Relaxed structures from a DFT study of these cases:
- the reaction Mn(CO)* + CO(g) → Mn(CO)2* at a top Mn atom (originally bonded to 5 Cl) on MnCl2(10-14)
- the reaction Mn(CO)2* + 2 Cl* → Mn vacancy + MnCl2(CO)2(g) at a top Mn atom (originally bonded to 5 Cl) on MnCl2(10-14)
- the reaction Mn* + 2 Cl* → Mn vacancy + MnCl2(g) at a top Mn atom (originally bonded to 5 Cl) on MnCl2(10-14)
- the reaction Mn* + 2 Cl* + 2 CO(g) → Mn vacancy + MnCl2(CO)2(g) at a top Mn atom (originally bonded to 5 Cl) on MnCl2(10-14)
- the etch reaction MnCl2(s) + 2 CO(g) → MnCl2(CO)2(g) of bulk MnCl2 (R-3m)
- a top Mn atom (originally bonded to 5 Cl) carrying 1 CO on MnCl2(10-14)
- a top Mn atom (originally bonded to 5 Cl) carrying 2 CO on MnCl2(10-14)

They can include metastable forms and reference structures, such as a clean host or a free molecule. Learned potentials proposed many of the starting structures, and made any amorphous part.

A slab (2 C, 48 Cl, 24 Mn and 2 O atoms, net moment 120 μB), relaxed in r2SCAN+rVV10 with the first 18 atoms held:
76
Lattice="13.1473 0 0 5.2802 12.0403 0 0 0 27.5" pbc="T T F"
Cl 13.055 0.14 6
Cl 2.979 2.147 6
Cl 6.051 4.154 6
Cl 9.121 6.161 6
Cl 12.193 8.168 6
Cl 15.264 10.174 6
Cl 8.175 0.903 6.336
Cl 11.246 2.909 6.336
Cl 14.317 4.916 6.336
Cl 4.241 6.923 6.336
Cl 7.312 8.93 6.336
Cl 10.383 10.937 6.336
Mn 10.707 0.38 6.488
Mn 13.779 2.386 6.488
Mn 3.703 4.393 6.488
Mn 6.774 6.4 6.488
Mn 9.845 8.407 6.488
Mn 12.916 10.414 6.488
Mn 8.018 1.139 8.836
Mn 11.1 3.134 8.824
Mn 14.169 5.142 8.824
Cl 11.686 5.586 8.849
Mn 4.09 7.148 8.828
Mn 7.155 9.179 8.833
Mn 10.223 11.186 8.84
Cl 10.535 0.655 8.927
Cl 5.532 1.585 8.929
Cl 13.606 2.651 8.935
Cl 8.621 3.579 8.868
Cl 3.518 4.653 8.928
Cl 6.59 6.679 8.919
Cl 14.761 7.591 8.866
Cl 9.658 8.702 8.92
Cl 4.677 9.606 8.891
Cl 12.732 10.702 8.922
Cl 7.744 11.634 8.94
Cl 9.115 6.176 11.327
Cl 12.195 8.188 11.332
Cl 7.99 1.231 11.391
Cl 11.036 3.258 11.377
Mn 8.559 3.68 11.427
Cl 6.072 4.134 11.378
Cl 14.082 5.249 11.37
Mn 11.607 5.722 11.395
Cl 4.019 7.219 11.376
Mn 14.697 7.681 11.426
Cl 7.101 9.227 11.38
Mn 4.632 9.663 11.448
Cl 15.272 10.156 11.385
Cl 10.19 11.26 11.403
Mn 5.493 1.656 11.504
Mn 7.692 11.704 11.505
Cl 13.047 0.081 11.577
Cl 3.008 2.118 11.729
Mn 5.979 4.44 13.822
Mn 8.959 6.484 13.767
Mn 12.002 8.457 13.774
Mn 15.086 10.338 13.829
O 13.191 3.408 13.858
Cl 8.491 3.936 13.928
Cl 11.454 5.957 13.913
Cl 14.513 7.849 13.932
Cl 5.652 1.835 14.043
C 13.205 2.299 14.041
Cl 4.437 9.649 13.974
Cl 7.628 11.692 13.97
Mn 13.002 0.028 14.153
Cl 3.655 4.61 14.227
Mn 3.242 2.191 14.309
Cl 6.644 6.698 14.326
Cl 9.668 8.727 14.27
Cl 12.756 10.666 14.319
Cl 10.592 0.482 14.441
Cl 1.999 2.13 16.234
C 5.412 11.777 16.417
O 5.458 11.491 17.502

A slab (2 C, 48 Cl, 24 Mn and 2 O atoms, net moment 120 μB), relaxed in r2SCAN+rVV10 with the first 18 atoms held:
76
Lattice="13.1473 0 0 5.2802 12.0403 0 0 0 27.5" pbc="T T F"
Cl 13.055 0.14 6
Cl 2.979 2.147 6
Cl 6.051 4.154 6
Cl 9.121 6.161 6
Cl 12.193 8.168 6
Cl 15.264 10.174 6
Cl 8.175 0.903 6.336
Cl 11.246 2.909 6.336
Cl 14.317 4.916 6.336
Cl 4.241 6.923 6.336
Cl 7.312 8.93 6.336
Cl 10.383 10.937 6.336
Mn 10.707 0.38 6.488
Mn 13.779 2.386 6.488
Mn 3.703 4.393 6.488
Mn 6.774 6.4 6.488
Mn 9.845 8.407 6.488
Mn 12.916 10.414 6.488
Mn 8.023 1.127 8.835
Mn 11.092 3.139 8.809
Mn 14.17 5.144 8.834
Mn 4.086 7.162 8.835
Mn 7.151 9.175 8.829
Mn 10.224 11.172 8.835
Cl 10.533 0.649 8.932
Cl 5.537 1.575 8.91
Cl 13.598 2.652 8.931
Cl 8.605 3.579 8.852
Cl 3.514 4.661 8.925
Cl 11.69 5.594 8.85
Cl 6.585 6.679 8.917
Cl 14.758 7.6 8.908
Cl 9.665 8.69 8.918
Cl 4.669 9.62 8.921
Cl 12.744 10.692 8.926
Cl 7.739 11.627 8.92
Cl 11.014 3.26 11.339
Cl 9.111 6.172 11.349
Cl 7.979 1.238 11.391
Mn 8.524 3.695 11.395
Cl 6.028 4.13 11.375
Cl 14.084 5.227 11.389
Mn 11.615 5.716 11.394
Cl 4.03 7.219 11.379
Cl 12.22 8.176 11.374
Cl 7.123 9.215 11.357
Cl 10.192 11.247 11.38
Mn 5.483 1.638 11.476
Mn 14.722 7.673 11.474
Mn 4.645 9.7 11.479
Mn 7.672 11.679 11.477
Cl 2.978 2.116 11.6
Cl 15.289 10.16 11.599
Cl 13.078 0.098 11.721
Mn 5.913 4.4 13.82
Mn 8.957 6.407 13.798
Mn 12.018 8.391 13.818
Cl 8.425 3.882 13.906
Cl 11.483 5.883 13.905
Cl 4.63 9.588 13.945
Cl 7.78 11.647 13.944
Cl 5.522 1.809 14.01
Cl 14.547 7.706 14.008
Mn 3.062 2.182 14.102
Mn 15.195 10.11 14.101
C 11.92 1.881 14.242
Cl 3.595 4.554 14.327
Cl 12.809 10.575 14.327
Mn 13.142 0.004 14.449
Cl 6.632 6.634 14.354
Cl 9.683 8.629 14.353
O 11.318 2.798 14.487
Cl 1.255 2.109 15.62
Cl 15.987 11.744 15.611
C 5.861 11.152 16.485
O 6.15 10.722 17.48

A molecule (2 C, 2 Cl, 1 Mn and 2 O atoms, net moment 5 μB), relaxed in r2SCAN+rVV10:
7
pbc="F F F"
Mn -0.233 0.437 -0.153
Cl -1.713 0.062 -1.754
Cl 0.509 2.197 0.964
C 1.623 -0.277 -1.083
O 2.54 -0.378 -1.723
C -1.044 -0.81 1.463
O -1.683 -1.231 2.286

A molecule (2 C, 2 Cl, 1 Mn and 2 O atoms, net moment 3 μB), relaxed in r2SCAN+rVV10:
7
pbc="F F F"
Mn 0 0 0
Cl 0.652 -1.819 1.005
Cl -0.66 1.814 -1.007
C -0.731 0.653 1.657
O -1.163 1.037 2.631
C 0.735 -0.651 -1.656
O 1.166 -1.034 -2.631
